Relaxed structures: amorphous Si78B22 oxynitride with 36% N

A learned potential made each cell by melting and quenching, and DFT then relaxed it at 0 K.

A cell of the glass, with its volume free (B8N22O39Si30), relaxed in r2SCAN+rVV10:
99
Lattice="10.772 0 0 0 10.772 0 0 0 10.772" pbc="T T T"
O 10.125 3.984 0.009
O 4.614 3.833 0.103
O 3.381 6.171 0.077
O 0.722 6.363 0.111
Si 0.765 4.719 0.234
N 7.626 10.467 0.266
N 9.855 1.518 0.376
B 9.422 2.927 0.511
O 2.695 10.721 0.792
O 8.296 3.246 1.235
Si 1.496 9.476 1.313
Si 5.636 8.658 1.519
N 3.105 2.232 1.558
Si 4.565 3.204 1.587
O 1.291 4.357 1.703
N 10.734 10.078 1.712
B 7.256 10.722 1.681
B 3.151 0.873 1.806
O 6.939 7.702 1.786
Si 9.86 0.783 1.945
O 5.911 2.39 1.926
O 4.214 8.063 1.994
N 6.043 10.133 2.32
N 8.146 0.818 2.43
Si 7.488 2.412 2.392
Si 2.328 3.444 2.509
O 9.647 7.73 2.499
N 3.861 4.275 2.681
N 1.682 8.628 2.801
O 3.549 0.235 2.906
O 10.588 1.836 2.882
Si 8.115 7.345 2.931
Si 10.646 8.939 3.103
O 7.943 5.76 3.19
Si 3.248 8.028 3.309
Si 4.919 10.465 3.604
O 10.024 4.244 3.745
O 7.569 3.244 3.775
B 3.655 5.07 3.819
O 1.645 3.095 3.906
N 3.183 6.458 3.915
Si 8.49 4.547 4.114
Si 0.018 2.836 4.166
O 7.855 8.071 4.361
N 4.295 8.999 4.411
N 10.068 9.675 4.438
O 5.312 0.901 4.624
Si 8.621 9.338 5.143
N 3.461 4.52 5.163
O 7.291 10.318 5.238
N 10.33 2.354 5.628
Si 2.929 6.079 5.558
O 8.332 4.936 5.689
Si 6.153 0.428 5.942
Si 4.722 8.673 6.053
O 1.701 6.949 6.153
O 2.221 1.884 6.299
Si 3.029 3.289 6.294
O 4.223 6.862 6.314
B 5.586 6.557 6.626
N 6.187 7.841 6.627
Si 0.57 1.746 6.737
B 7.624 5.492 6.677
O 6.827 1.569 6.828
N 6.171 5.289 6.815
N 4.976 10.246 6.824
N 8.832 9.104 6.884
O 4.453 2.987 7.046
O 0.27 0.194 7.139
O 3.128 8.943 7.082
O 2.12 4.363 7.154
Si 1.838 7.873 7.472
N 8.284 6.444 7.621
Si 7.635 8.095 7.566
Si 10.174 9.771 7.744
B 3.858 10.074 7.676
Si 5.376 4.106 7.783
O 0.5 8.575 7.889
B 9.528 5.906 7.962
O 0.531 2.555 8.181
N 10.592 5.257 8.224
Si 1.016 4.089 8.332
Si 6.9 1.744 8.43
O 6.438 3.273 8.684
O 4.375 5.008 8.675
O 2.355 7.004 8.706
O 3.453 10.437 8.929
O 8.376 1.522 9.001
O 7.123 8.788 8.95
O 6.01 0.558 9.126
O 9.738 10.109 9.289
N 1.922 4.234 9.815
Si 6.465 9.942 9.88
Si 3.558 4.753 10.046
Si 8.973 0.496 10.128
Si 2.093 7.025 10.318
Si 3.484 9.692 10.377
N 2.157 8.659 10.718
N 5.109 9.238 10.688

A cell of the glass, with its volume free (B9N23O41Si31), relaxed in r2SCAN+rVV10:
104
Lattice="11.0451 0 0 0 11.0451 0 0 0 11.0451" pbc="T T T"
O 1.943 4.787 0.121
Si 3.283 5.655 0.098
Si 0.425 5.312 0.322
Si 6.835 7.6 0.622
O 11.006 0.449 0.695
O 0.19 6.856 0.729
Si 7.467 0.579 0.95
O 8.278 4.78 0.936
O 5.301 8.103 0.934
O 7.997 8.689 0.906
O 2.068 1.829 1.132
O 7.255 2.201 1.232
O 6.02 10.99 1.279
O 0.022 4.562 1.689
N 3.781 5.905 1.659
Si 8.258 3.277 1.877
N 8.678 0.022 1.999
Si 10.117 0.889 1.988
N 9.784 2.573 1.974
N 6.742 6.586 2.079
O 10.36 8.939 2.07
Si 3.173 1.49 2.208
Si 5.058 6.991 2.151
Si 10.907 7.403 2.244
Si 8.793 9.369 2.182
O 3.923 0.109 2.274
B 5.23 10.542 2.303
B 10.811 3.488 2.46
Si 8.163 5.774 2.506
O 3.72 2.712 3.009
N 9.55 6.577 3.011
N 1.459 7.363 3.022
Si 2.864 6.383 3.073
N 7.875 4.232 3.235
O 5.608 9.634 3.22
O 11.021 0.665 3.273
O 4.185 7.326 3.509
O 0.396 3.355 3.648
O 8.108 9.074 3.605
O 5.284 4.612 3.877
N 2.57 4.987 4.031
Si 3.887 3.881 4.203
Si 6.728 9.312 4.431
N 1.677 9.987 4.427
Si 6.764 4.257 4.516
Si 1.31 8.34 4.461
Si 0.988 4.567 4.61
B 10 6.758 4.598
Si 0.575 0.252 4.68
N 10.732 8.095 4.738
O 10.888 5.615 4.869
N 1.916 1.217 5.22
O 6.601 2.81 5.199
O 4.307 10.887 5.164
O 6.572 7.931 5.293
O 6.674 10.587 5.396
O 7.148 5.416 5.536
Si 2.779 10.744 5.523
N 3.97 3.089 5.723
O 10.407 0.056 5.751
O 2.132 7.845 5.793
N 9.148 7.109 5.894
N 1.316 3.778 6.1
B 10.21 8.092 6.069
B 5.424 10.83 6.135
Si 2.446 2.484 6.222
Si 7.507 6.88 6.16
Si 5.506 2.553 6.395
O 5.453 1.043 6.864
B 0.274 3.6 6.952
O 5.134 9.714 7.015
Si 1.688 8.629 7.184
N 10.943 8.839 7.164
N 2.348 10.264 7.156
Si 10.337 10.468 7.276
O 6.002 3.522 7.625
O 2.454 1.908 7.747
N 10.397 3.265 7.758
O 7.197 6.823 7.771
O 8.879 10.607 7.968
O 0.211 0.398 8.196
Si 1.831 0.467 8.205
B 5.674 9.362 8.173
O 2.445 7.79 8.31
O 7.377 1.672 8.627
N 5.381 8.081 8.8
Si 7.73 0.142 8.946
Si 6.993 3.2 8.874
B 6.491 7.164 8.9
O 6.514 10.176 8.895
Si 10.173 3.633 9.341
Si 3.757 7.792 9.348
N 8.471 3.965 9.419
N 3.907 6.21 9.824
N 2.083 0.417 9.936
O 10.674 5.034 10.018
O 0.134 2.542 10.228
O 6.225 3.97 10.168
N 7.064 6.64 10.237
N 3.295 9.127 10.329
B 2.72 10.254 10.259
Si 7.523 4.982 10.431
O 8.059 0.27 10.538
Si 1.004 1.352 10.918

A cell of the glass, with its volume free (B8N22O39Si30), relaxed in r2SCAN+rVV10:
99
Lattice="10.8135 0 0 0 10.8135 0 0 0 10.8135" pbc="T T T"
N 9.292 1.956 0.079
O 2.687 3.734 0.095
O -0.001 5.206 0.096
Si 3.453 5.175 0.084
Si 0.812 9.375 0.288
B 5.613 3.445 0.391
Si 3.206 2.26 0.574
O 6.985 3.386 0.623
N 4.894 2.31 0.922
O 10.261 9.932 0.94
Si 10.637 6.616 0.955
O 9.101 7.113 1.125
O 2.073 9.679 1.26
Si 9.606 2.413 1.545
N 7.126 5.719 1.539
O 3.001 5.963 1.48
O 2.417 1.871 1.967
Si 7.504 4.076 2.022
B 8.233 6.47 2
N 9.265 3.919 2.281
N 0.42 6.249 2.527
Si 10.117 10.457 2.458
O 9.933 1.262 2.635
Si 5.249 2.309 2.627
B 1.896 9.648 2.612
Si 2.072 5.734 2.822
O 1.705 4.167 2.941
O 4.175 3.421 3.104
N 6.792 2.951 3.166
O 8.925 9.614 3.15
O 0.743 10.155 3.164
Si 2.645 2.894 3.306
Si 9.992 5.23 3.259
O 8.673 6.209 3.305
O 4.933 0.839 3.357
O 2.784 8.969 3.38
N 2.713 6.42 4.356
N 7.335 0.505 4.496
Si 8.396 10.036 4.647
Si 7.23 2.266 4.721
Si 2.414 8.094 4.7
Si 5.65 0.524 4.798
O 10.365 4.772 4.762
N 2.522 2.559 4.874
O 5.001 5.387 4.904
O 0.906 8.499 5.174
O 8.548 2.932 5.323
B 3.75 5.885 5.284
O 9.756 10.522 5.361
O 7.823 8.814 5.525
O 1.371 0.335 5.639
N 5.804 2.078 5.669
Si 0.354 9.917 5.778
Si 9.675 3.898 5.935
O 3.412 8.589 5.876
Si 1.643 1.889 5.989
N 5.064 10.688 6.26
Si 5.591 5.595 6.447
O 0.113 2.87 6.452
O 6.6 6.852 6.538
B 5.207 1.337 6.742
N 3.864 5.991 6.783
Si 7.777 7.922 6.896
Si 4.132 9.486 7.021
O 9.247 7.238 7.142
O 6.326 4.396 7.224
N 9.103 4.781 7.24
O 0.259 9.636 7.37
N 1.954 2.029 7.699
B 9.716 6.067 7.67
O 4.647 1.702 7.938
N 2.997 10.372 7.946
Si 0.402 2.5 8.117
Si 3.496 6.93 8.147
Si 7.674 4.369 8.233
O 1.931 7.918 8.229
N 4.584 8.238 8.195
N 7.305 8.756 8.303
Si 1.555 9.6 8.283
O 10.121 1.401 8.421
Si 3.198 1.18 8.496
O 7.866 2.782 8.603
N 0.017 6.004 8.626
O 8.035 0.255 9.065
B 7.244 10.015 9.065
O 0.245 3.631 9.213
Si 5.904 8.387 9.265
Si 8.779 1.654 9.354
N 7.632 5.473 9.442
Si 1.26 6.882 9.402
B 10.79 4.89 9.577
N 2.845 6.144 9.557
O 1.071 10.09 9.711
O 6.096 9.908 9.881
O 2.997 1.296 10.096
O 5.848 7.265 10.412
Si 6.55 5.774 10.65
N 5.112 4.729 10.739
N 0.703 7.703 10.789

A cell of the glass, with its volume free (B9N23O41Si31), relaxed in r2SCAN+rVV10:
104
Lattice="10.9049 0 0 0 10.9049 0 0 0 10.9049" pbc="T T T"
N 10.475 3.205 0.137
N 3.397 1.222 0.206
B 9.174 3.245 0.167
Si 6.361 3.973 0.229
Si 3.571 2.939 0.32
O 7.879 3.236 0.257
O 8.48 6.84 0.349
Si 1.192 8.553 0.753
O 6.426 10.494 0.831
O 6.529 5.396 0.944
O 8.956 0.217 0.979
O 2.31 3.708 1.029
O 5.956 7.953 0.981
O 1.342 10.183 0.954
N 5.083 3.276 1.086
Si 0.724 3.837 1.161
Si 7.126 6.835 1.229
N 3.847 9.71 1.319
Si 2.696 0.134 1.401
Si 5.495 9.404 1.58
N 10.87 5.236 1.927
B 9.586 10.469 1.999
O 1.077 7.763 2.182
O 9.422 9.101 2.212
B 10.229 4.157 2.683
O 7.659 7.107 2.735
O 10.371 0.301 2.808
N 2.146 0.95 2.825
N 0.437 3.106 2.813
Si 5.122 3.49 2.858
O 8.959 4.026 2.965
Si 0.575 6.448 3.012
O 5.838 9.487 3.166
Si 0.53 1.381 3.295
O 4.601 1.967 3.313
N 4.327 4.821 3.324
Si 8.902 8.01 3.321
O 6.65 3.322 3.424
N 1.943 5.621 3.708
B 3.469 5.812 3.667
Si 3.226 1.614 4.016
N 10.008 6.863 4.037
Si 1.489 4.03 4.116
O 3.875 7.133 4.095
B 6.616 9.04 4.132
Si 8.046 3.414 4.174
N 8.036 9.003 4.431
O 2.58 2.977 4.591
O 8.617 1.97 4.729
O 0.301 1.529 4.889
O 3.339 0.569 5.212
O 0.299 4.108 5.176
O 6.018 8.45 5.301
N 8.292 4.509 5.442
Si 9.299 5.963 5.478
Si 4.419 7.706 5.474
O 1.07 10.137 5.733
Si 9.857 1.652 5.808
Si 7.644 8.388 5.975
Si 2.622 10.33 6.088
N 3.64 8.995 6.165
N 9.742 0.017 6.438
N 8.092 6.874 6.363
B 10.777 9.878 6.355
O 4.845 6.538 6.516
N 10.494 5.843 6.725
O 10.59 8.612 6.839
Si 0.206 4.195 6.854
B 8.433 10.646 6.938
N 9.791 2.918 7.002
Si 8.238 3.718 7.031
O 7.504 0.717 7.133
O 8.001 9.357 7.181
O 6.794 2.996 7.365
O 4.32 3.706 7.477
Si 10.712 7.227 7.71
O 2.858 10.669 7.691
N 1.525 4.015 7.755
O 5.638 10.048 7.83
Si 4.087 9.561 7.854
Si 7.995 6.423 8.047
O 8.294 4.846 8.196
Si 4.859 6.653 8.154
Si 6.438 0.44 8.371
Si 5.485 3.05 8.38
Si 3.004 4.219 8.37
O 1.229 7.259 8.49
O 6.462 6.707 8.574
N 4.07 8.082 8.598
N 9.345 7.211 8.78
N 3.539 5.785 8.895
N 5.143 1.425 9.01
Si 2.696 7.269 9.192
O 7.529 0.514 9.587
O 5.995 4.038 9.576
O 3.372 3.329 9.7
O 4.044 10.196 9.841
B 4.192 0.727 9.981
Si 9.277 7.876 10.314
O 8.3 9.152 10.317
N 2.567 8.199 10.659
O 10.764 8.241 10.812
B 3.525 9.285 10.831
Si 7.804 10.548 10.896

A cell of the glass, with its volume free (B9N23O41Si31), relaxed in r2SCAN+rVV10:
104
Lattice="11.3112 0 0 0 11.3112 0 0 0 11.3112" pbc="T T T"
O 0.538 6.803 0.05
Si 8.094 5.604 0.247
Si 2.792 8.941 0.246
O 3.964 1.524 0.298
Si 8.167 2.752 0.253
O 10.314 8.834 0.296
O 1.57 2.543 0.619
O 2.342 5.181 0.609
N 6.291 8.742 0.727
Si 5.492 1.21 0.751
O 9.471 6.226 0.824
N 6.51 2.567 0.899
Si 10.616 7.347 0.921
O 0.859 10.707 1.105
O 9.137 2.976 1.524
O 4.628 4.621 1.488
O 7.164 5.141 1.515
Si 6.067 3.987 1.835
O 2.689 8.867 1.875
Si 3.153 5.057 2.013
B 6.293 8.243 2.114
O 5.381 0.349 2.155
Si 1.483 2.618 2.208
O 10.53 0.84 2.322
O 11.011 7.64 2.459
Si 0.582 11.307 2.566
O 5.071 8.142 2.736
Si 9.925 2.314 2.821
N 7.487 7.943 2.768
O 3.119 6.436 2.883
N 1.858 1.078 2.963
N 0.058 3.256 2.974
N 2.452 3.854 2.963
Si 3.502 8.007 3.028
O 5.947 3.603 3.419
Si 8.199 9.087 3.597
O 0.435 10.042 3.562
Si 5.919 11.155 3.578
N 7.556 10.636 3.746
Si 11.124 8.558 3.795
N 8.965 2.045 4.121
Si 1.184 3.837 4.161
O 9.602 8.895 4.319
O 4.79 10.349 4.348
O 4.036 1.958 4.449
O 6.377 1.215 4.459
Si 8.106 0.796 4.607
Si 2.528 1.294 4.555
Si 5.48 2.626 4.593
N 3.088 8.648 4.609
B 3.488 10.042 4.75
N 0.702 7.7 4.922
O 2.704 11.089 5.194
N 1.558 2.469 5.285
B 2.057 7.899 5.39
N 0.956 4.861 5.466
O 5.903 3.199 6.023
Si 0.534 6.415 6.113
O 8.199 0.32 6.153
Si 0.903 3.46 6.507
N 2.142 7.038 6.582
O 10.631 3.2 6.727
N 10.703 6.233 7.217
Si 8.023 0.98 7.603
Si 5.787 2.78 7.608
O 4.208 2.522 7.85
O 8.703 2.458 7.777
B 10.083 2.599 7.778
B 9.521 6.359 7.828
O 6.47 1.33 7.886
N 4.003 5.194 8.02
Si 2.907 6.582 7.989
N 1.615 3.276 8.057
O 8.807 7.652 8.097
B 5.465 5.27 8.233
N 6.074 6.626 8.231
N 8.556 5.35 8.432
O 3.72 8 8.392
Si 3.247 3.671 8.479
N 6.338 4.122 8.538
O 8.804 0.051 8.653
Si 5.245 7.95 8.74
N 10.852 1.956 8.83
B 0.983 2.205 8.883
Si 7.704 6.755 8.85
B 7.771 4.385 9.116
O 1.955 6.154 9.26
Si 9.823 0.82 9.684
O 1.829 1.46 9.705
N 6.112 8.93 9.718
O 3.327 3.527 10.099
O 10.767 10.996 10.26
N 8.116 4.164 10.562
N 7.446 6.886 10.57
O 1.486 9.227 10.625
O 8.791 1.505 10.739
Si 2.723 2.221 10.845
Si 1.993 6.35 10.875
B 6.756 8.073 10.876
O 6.107 0.11 11.024
Si 5.541 9.91 11.035
O 3.216 7.432 11.109
O 3.937 9.996 11.124
Si 0.14 9.933 11.208

A cell of the glass, with its volume free (B8N22O39Si30), relaxed in r2SCAN+rVV10:
99
Lattice="10.7104 0 0 0 10.7104 0 0 0 10.7104" pbc="T T T"
Si 10.592 6.467 0.01
Si 6.82 9.135 0.013
O 5.071 1.887 0.145
O 10.159 4.907 0.088
O 1.85 3.158 0.175
Si 2.57 10.523 0.265
N 8.679 2.684 0.504
O 7.713 5.386 0.53
O 1.828 9.099 0.459
O 4.134 10.229 0.523
O 1.342 6.575 0.688
Si 8.864 4.393 0.948
O 6.395 7.867 0.938
B 1.439 2.223 1.082
Si 6.446 6.24 1.132
O 9.756 7.276 1.1
B 8.987 8.392 1.089
N 6.74 10.525 1.084
Si 5.227 0.583 1.154
N 2.243 1.055 1.371
Si 2.063 7.827 1.415
Si 3.663 5.542 1.642
O 3.533 7.169 1.554
O 0.323 2.462 1.76
N 5.25 5.218 1.977
Si 9.445 2.236 2.063
N 8.569 8.811 2.397
N 9.083 3.906 2.547
O 2.57 4.718 2.488
Si 7.876 10.406 2.479
N 9.06 0.811 2.654
N 4.688 1.041 2.777
Si 2.954 1.045 2.947
N 7.096 6.492 2.895
O 1.614 8.273 2.883
Si 5.731 5.815 3.52
Si 8.34 7.458 3.456
O 9.647 6.43 3.623
O 2.384 2.368 3.72
O 2.478 10.396 3.707
Si 9.674 4.807 3.833
B 1.751 9.239 3.823
O 6.849 10.475 3.768
Si 2.064 3.962 3.859
Si 5.896 1.032 4.033
O 6.799 2.414 4.042
O 0.512 4.327 4.151
O 4.373 6.564 4.181
N 5.78 4.757 4.89
O 7.957 7.985 4.984
O 1.088 8.971 4.981
Si 7.018 3.62 5.121
O 2.951 4.479 5.117
N 8.594 4.437 5.158
Si 4.26 5.41 5.356
O 5.35 0.876 5.58
B 0.528 9.763 5.927
N 9.808 9.728 6.028
Si 8.946 8.241 6.219
O 9.717 6.777 6.388
O 9.794 1.69 6.611
Si 9.067 5.281 6.56
N 6.79 2.893 6.666
O 4.153 6.042 6.826
Si 6.24 1.275 6.883
N 3.546 8.806 6.911
B 2.61 9.689 6.896
N 1.443 10.444 6.898
Si 9.174 0.219 7.102
O 7.558 0.321 7.099
O 1.693 6.826 7.243
N 10.447 4.564 7.317
Si 3.264 7.253 7.466
O 7.798 5.211 7.612
Si 10.227 2.88 7.681
O 8.402 8.427 7.754
Si 7.296 3.727 8.04
Si 0.604 5.942 8.064
O 5.328 1.295 8.233
Si 0.871 0.413 8.43
O 0.708 2.079 8.455
N 8.739 2.888 8.626
N 10.022 10.38 8.602
O 3.65 3.204 8.977
O 1.601 5.009 8.993
Si 9.416 8.675 9.033
N 10.45 7.125 9.132
N 3.931 7.289 9.086
B 4.944 8.291 9.144
O 6.229 3.571 9.226
N 5.905 9.127 9.317
Si 5.049 2.443 9.351
O 2.083 0.212 9.477
Si 2.564 4.054 9.814
B 8.717 2.595 9.922
B 4.412 6.21 9.928
O 5.65 6.078 10.273
N 8.558 8.897 10.497
O 3.496 5.209 10.639
